Relaxed structures: R-3m GeSb2Te4(0001) on I-42m Cu2CdSnTe4(101)

8 cells of GeSb2Te4(0001) on 3 of Cu2CdSnTe4(101), with [10-10] along [11-1]; the film is strained by +2.7% and −0.2% in the plane and −1.3% along its normal. The learned potential PET-MAD placed the film on the substrate, for up to three pairs of terminations. DFT then relaxed up to 6 Å on each side of the interface, with the rest of the substrate held and the rest of the film rigid, and the same atoms of each slab alone.

The interface (12 Cd, 24 Cu, 16 Ge, 32 Sb, 12 Sn and 112 Te atoms), relaxed in r2SCAN+rVV10:
208
Lattice="-3.1068 6.9127 0 -15.5341 -6.9127 0 0 0 61.44" pbc="T T F"
Te -16.591 0.391 6.796
Te -10.377 0.391 6.796
Te -4.164 0.392 6.796
Cu -12.146 -1.012 7.662
Cu -5.933 -1.012 7.662
Cu -2.826 5.901 7.662
Cd -14.93 -4.82 8.355
Cd -11.823 2.093 8.355
Cd -5.61 2.093 8.355
Te -14.12 -2.07 8.664
Te -7.907 -2.07 8.664
Te -4.8 4.843 8.664
Cu -15.758 -0.042 9.191
Cu -9.545 -0.042 9.191
Cu -3.331 -0.042 9.191
Te -14.024 1.739 10.096
Te -7.81 1.739 10.096
Te -1.597 1.739 10.096
Sn -12.402 -2.861 10.716
Sn -9.295 4.052 10.716
Sn -3.082 4.052 10.716
Te -17.108 -0.603 11.317
Te -10.894 -0.603 11.317
Te -4.681 -0.602 11.317
Cu -15.534 -5.62 12.1
Cu -12.427 1.293 12.1
Cu -6.214 1.293 12.1
Te -13.968 -3.736 12.877
Te -10.861 3.177 12.877
Te -4.648 3.177 12.877
Cd -15.534 -1.465 13.487
Cd -9.32 -1.465 13.487
Cd -6.214 5.447 13.487
Te -13.968 0.805 14.098
Te -7.754 0.805 14.098
Te -1.541 0.805 14.098
Cu -12.427 -4.223 14.875
Cu -9.32 2.689 14.875
Cu -3.107 2.689 14.875
Te -17.1 -2.328 15.674
Te -10.886 -2.328 15.674
Te -7.78 4.585 15.674
Sn -12.427 -0.069 16.263
Sn -6.214 -0.069 16.263
Sn -3.107 6.844 16.263
Te -13.993 -4.722 16.851
Te -10.886 2.19 16.851
Te -4.673 2.19 16.851
Cu -15.534 -2.827 17.65
Cu -9.32 -2.827 17.65
Cu -6.214 4.086 17.65
Te -13.968 -0.943 18.427
Te -7.754 -0.943 18.427
Te -4.648 5.97 18.427
Cd -15.534 1.327 19.038
Cd -9.32 1.327 19.038
Cd -3.107 1.327 19.038
Te -17.075 -3.315 19.649
Te -10.861 -3.315 19.649
Te -7.754 3.598 19.649
Cu -12.427 -1.431 20.426
Cu -6.214 -1.431 20.426
Cu -3.107 5.482 20.426
Te -17.1 0.465 21.225
Te -10.886 0.465 21.225
Te -4.673 0.465 21.225
Sn -15.534 -4.189 21.813
Sn -12.427 2.724 21.813
Sn -6.214 2.724 21.813
Te -13.993 -1.93 22.401
Te -7.78 -1.93 22.401
Te -4.673 4.983 22.401
Cu -9.247 0.02 23.113
Cu -15.528 -0.048 23.195
Cu -3.157 -0.02 23.267
Te -14.002 1.875 23.947
Te -7.783 1.923 23.941
Te -1.504 1.824 24.015
Cd -6.18 -2.681 24.588
Cd -12.604 -2.858 24.67
Cd -3.153 4.1 24.708
Te -10.862 -0.653 24.961
Te -16.863 -0.716 25.277
Te -4.816 -0.344 25.301
Cu -12.175 1.448 25.666
Cu -15.364 -5.745 25.927
Cu -6.458 1.614 26.115
Te -10.702 3.216 26.76
Te -13.802 -3.958 26.907
Te -4.727 3.329 26.954
Sn -3.094 -1.247 27.359
Sn -15.31 -1.633 27.638
Sn -10.133 -1.083 27.717
Te -12.942 0.127 27.734
Te -1.627 1.05 27.729
Te -8.624 1.509 27.713
Te -7.486 4.054 30.335
Te -3.614 5.667 30.44
Te -15.694 -3.812 30.48
Te -11.839 -2.169 30.537
Te -7.878 -0.429 30.499
Te -15.318 0.517 30.485
Te -4.074 1.365 30.469
Te -11.435 2.217 30.489
Sb -6.885 -2.697 32.12
Sb -3.017 -0.928 32.082
Sb -2.641 3.411 32.147
Sb -14.692 -6.123 32.167
Sb -10.789 -4.405 32.192
Sb -14.315 -1.812 32.182
Sb -10.406 -0.078 32.181
Sb -6.457 1.638 32.166
Te -9.308 -2.361 34.13
Te -5.477 -0.577 34.118
Te -5.093 3.691 34.142
Te -13.252 -4.084 34.162
Te -16.751 -1.494 34.154
Te -12.83 0.229 34.162
Te -1.582 1.102 34.171
Te -8.975 1.953 34.168
Ge -15.71 -3.768 35.807
Ge -11.827 -2.039 35.807
Ge -7.943 -0.311 35.807
Ge -15.322 0.553 35.807
Ge -4.06 1.417 35.807
Ge -11.439 2.281 35.807
Ge -7.555 4.009 35.807
Ge -3.671 5.737 35.807
Te -14.67 -6.071 37.479
Te -10.787 -4.342 37.479
Te -6.903 -2.614 37.479
Te -14.282 -1.75 37.479
Te -3.02 -0.886 37.479
Te -10.398 -0.022 37.479
Te -6.515 1.706 37.479
Te -2.631 3.434 37.479
Sb -13.254 -4.039 39.465
Sb -9.37 -2.311 39.465
Sb -16.749 -1.446 39.465
Sb -5.487 -0.582 39.465
Sb -12.866 0.282 39.465
Sb -1.603 1.146 39.465
Sb -8.982 2.01 39.465
Sb -5.098 3.738 39.465
Te -15.71 -3.747 41.136
Te -11.826 -2.019 41.136
Te -7.943 -0.291 41.136
Te -15.322 0.573 41.136
Te -4.059 1.437 41.136
Te -11.438 2.301 41.136
Te -7.554 4.03 41.136
Te -3.671 5.758 41.136
Te -14.663 -6.107 44.038
Te -10.78 -4.379 44.038
Te -6.896 -2.651 44.038
Te -14.275 -1.787 44.038
Te -3.013 -0.923 44.038
Te -10.391 -0.058 44.038
Te -6.508 1.67 44.038
Te -2.624 3.398 44.038
Sb -13.244 -4.075 45.713
Sb -9.361 -2.346 45.713
Sb -16.739 -1.482 45.713
Sb -5.477 -0.618 45.713
Sb -12.856 0.246 45.713
Sb -1.594 1.11 45.713
Sb -8.973 1.974 45.713
Sb -5.089 3.702 45.713
Te -15.703 -3.784 47.701
Te -11.819 -2.056 47.701
Te -7.936 -0.328 47.701
Te -15.315 0.536 47.701
Te -4.052 1.401 47.701
Te -11.431 2.265 47.701
Te -7.548 3.993 47.701
Te -3.664 5.721 47.701
Ge -14.675 -6.072 49.374
Ge -10.791 -4.344 49.374
Ge -6.908 -2.615 49.374
Ge -14.286 -1.751 49.374
Ge -3.024 -0.887 49.374
Ge -10.403 -0.023 49.374
Ge -6.519 1.705 49.374
Ge -2.636 3.433 49.374
Te -13.255 -4.03 51.009
Te -9.371 -2.302 51.009
Te -16.75 -1.438 51.009
Te -5.488 -0.574 51.009
Te -12.867 0.29 51.009
Te -1.604 1.155 51.009
Te -8.983 2.019 51.009
Te -5.1 3.747 51.009
Sb -15.725 -3.704 52.998
Sb -11.841 -1.976 52.998
Sb -7.958 -0.248 52.998
Sb -15.337 0.616 52.998
Sb -4.074 1.48 52.998
Sb -11.453 2.344 52.998
Sb -7.57 4.073 52.998
Sb -3.686 5.801 52.998
Te -14.693 -5.999 54.67
Te -10.81 -4.271 54.67
Te -6.926 -2.543 54.67
Te -14.305 -1.679 54.67
Te -3.043 -0.815 54.67
Te -10.422 0.049 54.67
Te -6.538 1.777 54.67
Te -2.655 3.506 54.67

The strained slab of R-3m GeSb2Te4(0001) alone (16 Ge, 32 Sb and 64 Te atoms), relaxed in r2SCAN+rVV10:
112
Lattice="-3.1068 6.9127 0 -15.5341 -6.9127 0 0 0 38.4" pbc="T T F"
Te -15.722 -3.877 7.121
Te -11.839 -2.148 7.121
Te -7.955 -0.42 7.121
Te -15.334 0.444 7.121
Te -4.072 1.308 7.121
Te -11.45 2.172 7.121
Te -7.567 3.9 7.121
Te -3.683 5.628 7.121
Sb -14.695 -6.157 8.791
Sb -10.811 -4.429 8.791
Sb -6.928 -2.701 8.791
Sb -14.306 -1.837 8.791
Sb -3.044 -0.973 8.791
Sb -10.423 -0.108 8.791
Sb -6.539 1.62 8.791
Sb -2.656 3.348 8.791
Te -13.28 -4.114 10.779
Te -9.396 -2.386 10.779
Te -16.775 -1.522 10.779
Te -5.513 -0.658 10.779
Te -12.892 0.206 10.779
Te -1.629 1.07 10.779
Te -9.008 1.935 10.779
Te -5.124 3.663 10.779
Ge -15.755 -3.791 12.416
Ge -11.872 -2.063 12.416
Ge -7.988 -0.334 12.416
Ge -15.367 0.53 12.416
Ge -4.105 1.394 12.416
Ge -11.483 2.258 12.416
Ge -7.6 3.986 12.416
Ge -3.716 5.714 12.416
Te -14.715 -6.094 14.088
Te -10.832 -4.366 14.088
Te -6.948 -2.637 14.088
Te -14.327 -1.773 14.088
Te -3.065 -0.909 14.088
Te -10.443 -0.045 14.088
Te -6.56 1.683 14.088
Te -2.676 3.411 14.088
Sb -13.299 -4.062 16.073
Sb -9.415 -2.334 16.073
Sb -16.794 -1.47 16.073
Sb -5.532 -0.606 16.073
Sb -12.91 0.258 16.073
Sb -1.648 1.123 16.073
Sb -9.027 1.987 16.073
Sb -5.143 3.715 16.073
Te -15.755 -3.77 17.744
Te -11.871 -2.042 17.744
Te -7.988 -0.314 17.744
Te -15.366 0.55 17.744
Te -4.104 1.414 17.744
Te -11.483 2.278 17.744
Te -7.599 4.006 17.744
Te -3.716 5.735 17.744
Te -14.708 -6.13 20.647
Te -10.825 -4.402 20.647
Te -6.941 -2.674 20.647
Te -14.32 -1.81 20.647
Te -3.058 -0.946 20.647
Te -10.436 -0.082 20.647
Te -6.553 1.647 20.647
Te -2.669 3.375 20.647
Sb -13.289 -4.098 22.322
Sb -9.406 -2.37 22.322
Sb -16.784 -1.506 22.322
Sb -5.522 -0.641 22.322
Sb -12.901 0.223 22.322
Sb -1.639 1.087 22.322
Sb -9.017 1.951 22.322
Sb -5.134 3.679 22.322
Te -15.748 -3.807 24.309
Te -11.864 -2.079 24.309
Te -7.981 -0.351 24.309
Te -15.36 0.513 24.309
Te -4.097 1.377 24.309
Te -11.476 2.241 24.309
Te -7.592 3.97 24.309
Te -3.709 5.698 24.309
Ge -14.72 -6.095 25.982
Ge -10.836 -4.367 25.982
Ge -6.953 -2.639 25.982
Ge -14.331 -1.775 25.982
Ge -3.069 -0.91 25.982
Ge -10.448 -0.046 25.982
Ge -6.564 1.682 25.982
Ge -2.681 3.41 25.982
Te -13.3 -4.053 27.617
Te -9.416 -2.325 27.617
Te -16.795 -1.461 27.617
Te -5.533 -0.597 27.617
Te -12.911 0.267 27.617
Te -1.649 1.131 27.617
Te -9.028 1.995 27.617
Te -5.144 3.724 27.617
Sb -15.77 -3.727 29.606
Sb -11.886 -1.999 29.606
Sb -8.003 -0.271 29.606
Sb -15.381 0.593 29.606
Sb -4.119 1.457 29.606
Sb -11.498 2.321 29.606
Sb -7.614 4.049 29.606
Sb -3.731 5.778 29.606
Te -14.738 -6.022 31.279
Te -10.855 -4.294 31.279
Te -6.971 -2.566 31.279
Te -14.35 -1.702 31.279
Te -3.088 -0.838 31.279
Te -10.466 0.026 31.279
Te -6.583 1.754 31.279
Te -2.699 3.482 31.279

The interface (12 Cd, 24 Cu, 16 Ge, 32 Sb, 12 Sn and 112 Te atoms), relaxed in r2SCAN+rVV10:
208
Lattice="-3.1068 6.9127 0 -15.5341 -6.9127 0 0 0 60.48" pbc="T T F"
Te -14.167 1.602 6.504
Te -7.953 1.602 6.504
Te -1.739 1.602 6.504
Te -16.925 -0.625 7.329
Te -10.712 -0.625 7.329
Te -4.498 -0.625 7.329
Sn -12.024 -3.057 7.569
Sn -8.917 3.855 7.569
Sn -2.703 3.856 7.569
Cu -15.467 -5.799 8.326
Cu -12.36 1.114 8.326
Cu -6.146 1.114 8.326
Te -14.102 -3.772 9.233
Te -10.995 3.14 9.233
Te -4.781 3.14 9.233
Cd -15.598 -1.401 9.734
Cd -9.384 -1.401 9.734
Cd -3.17 -1.401 9.734
Te -13.925 0.783 10.373
Te -7.711 0.783 10.373
Te -1.497 0.783 10.373
Cu -12.417 -4.242 11.146
Cu -9.31 2.671 11.146
Cu -3.096 2.671 11.146
Te -17.1 -2.328 11.971
Te -10.886 -2.328 11.971
Te -7.78 4.585 11.971
Sn -12.427 -0.069 12.559
Sn -6.214 -0.069 12.559
Sn -3.107 6.844 12.559
Te -13.993 -4.722 13.147
Te -10.886 2.19 13.147
Te -4.673 2.19 13.147
Cu -15.534 -2.827 13.947
Cu -9.32 -2.827 13.947
Cu -6.214 4.086 13.947
Te -13.968 -0.943 14.723
Te -7.754 -0.943 14.723
Te -4.648 5.97 14.723
Cd -15.534 1.327 15.334
Cd -9.32 1.327 15.334
Cd -3.107 1.327 15.334
Te -17.075 -3.315 15.945
Te -10.861 -3.315 15.945
Te -7.754 3.598 15.945
Cu -12.427 -1.431 16.722
Cu -6.214 -1.431 16.722
Cu -3.107 5.482 16.722
Te -17.1 0.465 17.521
Te -10.886 0.465 17.521
Te -4.673 0.465 17.521
Sn -15.534 -4.189 18.11
Sn -12.427 2.724 18.11
Sn -6.214 2.724 18.11
Te -13.993 -1.93 18.698
Te -7.78 -1.93 18.698
Te -4.673 4.983 18.698
Cu -15.534 -0.034 19.497
Cu -9.32 -0.034 19.497
Cu -3.107 -0.034 19.497
Te -13.968 1.85 20.274
Te -7.754 1.85 20.274
Te -1.541 1.85 20.274
Cd -12.427 -2.793 20.885
Cd -9.32 4.12 20.885
Cd -3.107 4.12 20.885
Te -17.075 -0.522 21.496
Te -10.861 -0.522 21.496
Te -4.648 -0.522 21.496
Cu -15.534 -5.551 22.273
Cu -12.427 1.362 22.273
Cu -6.214 1.362 22.273
Te -14.011 -3.631 23.04
Te -10.944 3.288 22.988
Te -4.679 3.279 23.06
Sn -15.539 -1.388 23.678
Sn -9.329 -1.379 23.682
Sn -6.203 5.533 23.687
Te -14.061 0.935 24.217
Te -7.857 0.936 24.218
Te -1.615 0.948 24.235
Cu -12.45 -4.026 25.008
Cu -9.444 2.842 24.957
Cu -3.15 2.871 25.063
Te -7.875 4.661 25.803
Te -17.123 -2.16 25.887
Te -10.903 -2.172 25.868
Cd -15.084 -6.459 26.029
Cd -12.01 0.404 26.018
Cd -5.885 0.32 26.066
Te -13.61 -4.519 27.208
Te -4.327 2.197 27.221
Te -10.634 2.431 27.159
Cu -6.465 3.427 27.456
Cu -15.278 -2.677 27.564
Cu -9.574 -3.173 27.845
Te -11.319 -3.619 29.739
Te -15.133 -1.167 29.678
Te -7.338 2.472 29.712
Te -7.723 -1.852 29.785
Te -3.778 -0.271 29.798
Te -15.616 -5.41 29.86
Te -11.184 0.54 29.901
Te -3.395 4.182 29.86
Sb -14.157 -3.31 31.499
Sb -17.592 -0.729 31.487
Sb -6.255 0.085 31.491
Sb -13.585 0.998 31.528
Sb -2.449 1.776 31.53
Sb -9.774 2.723 31.457
Sb -5.89 4.421 31.463
Sb -10.155 -1.636 31.553
Te -16.464 -3.056 33.428
Te -5.288 -2.145 33.441
Te -13.013 -5.601 33.528
Te -9.129 -3.999 33.473
Te -12.635 -1.348 33.477
Te -1.348 -0.464 33.492
Te -8.711 0.459 33.489
Te -4.877 2.143 33.559
Ge -15.485 -5.32 35.152
Ge -11.602 -3.592 35.152
Ge -7.718 -1.864 35.152
Ge -15.097 -1 35.152
Ge -3.835 -0.136 35.152
Ge -11.213 0.728 35.152
Ge -7.33 2.457 35.152
Ge -3.446 4.185 35.152
Te -14.057 -3.303 36.824
Te -10.173 -1.575 36.824
Te -17.552 -0.711 36.824
Te -6.29 0.154 36.824
Te -13.668 1.018 36.824
Te -2.406 1.882 36.824
Te -9.785 2.746 36.824
Te -5.901 4.474 36.824
Sb -13.029 -5.591 38.809
Sb -9.145 -3.863 38.809
Sb -16.524 -2.999 38.809
Sb -5.262 -2.135 38.809
Sb -12.64 -1.271 38.809
Sb -1.378 -0.407 38.809
Sb -8.757 0.457 38.809
Sb -4.873 2.186 38.809
Te -15.485 -5.3 40.48
Te -11.601 -3.571 40.48
Te -7.718 -1.843 40.48
Te -15.096 -0.979 40.48
Te -3.834 -0.115 40.48
Te -11.213 0.749 40.48
Te -7.329 2.477 40.48
Te -3.446 4.205 40.48
Te -14.05 -3.339 43.383
Te -10.166 -1.611 43.383
Te -17.545 -0.747 43.383
Te -6.283 0.117 43.383
Te -13.661 0.981 43.383
Te -2.399 1.845 43.383
Te -9.778 2.709 43.383
Te -5.894 4.438 43.383
Sb -13.019 -5.627 45.058
Sb -9.136 -3.899 45.058
Sb -16.514 -3.035 45.058
Sb -5.252 -2.171 45.058
Sb -12.631 -1.307 45.058
Sb -1.368 -0.443 45.058
Sb -8.747 0.421 45.058
Sb -4.864 2.15 45.058
Te -15.478 -5.337 47.045
Te -11.594 -3.608 47.045
Te -7.711 -1.88 47.045
Te -15.089 -1.016 47.045
Te -3.827 -0.152 47.045
Te -11.206 0.712 47.045
Te -7.322 2.44 47.045
Te -3.439 4.168 47.045
Ge -14.061 -3.304 48.718
Ge -10.178 -1.576 48.718
Ge -17.556 -0.712 48.718
Ge -6.294 0.152 48.718
Ge -13.673 1.017 48.718
Ge -2.411 1.881 48.718
Ge -9.789 2.745 48.718
Ge -5.906 4.473 48.718
Te -13.03 -5.582 50.353
Te -9.146 -3.854 50.353
Te -16.525 -2.99 50.353
Te -5.263 -2.126 50.353
Te -12.641 -1.262 50.353
Te -1.379 -0.398 50.353
Te -8.758 0.466 50.353
Te -4.874 2.194 50.353
Sb -15.5 -5.257 52.342
Sb -11.616 -3.529 52.342
Sb -7.733 -1.8 52.342
Sb -15.111 -0.936 52.342
Sb -3.849 -0.072 52.342
Sb -11.228 0.792 52.342
Sb -7.344 2.52 52.342
Sb -3.461 4.248 52.342
Te -14.08 -3.231 54.015
Te -10.196 -1.503 54.015
Te -17.575 -0.639 54.015
Te -6.313 0.225 54.015
Te -13.692 1.089 54.015
Te -2.429 1.953 54.015
Te -9.808 2.817 54.015
Te -5.924 4.545 54.015
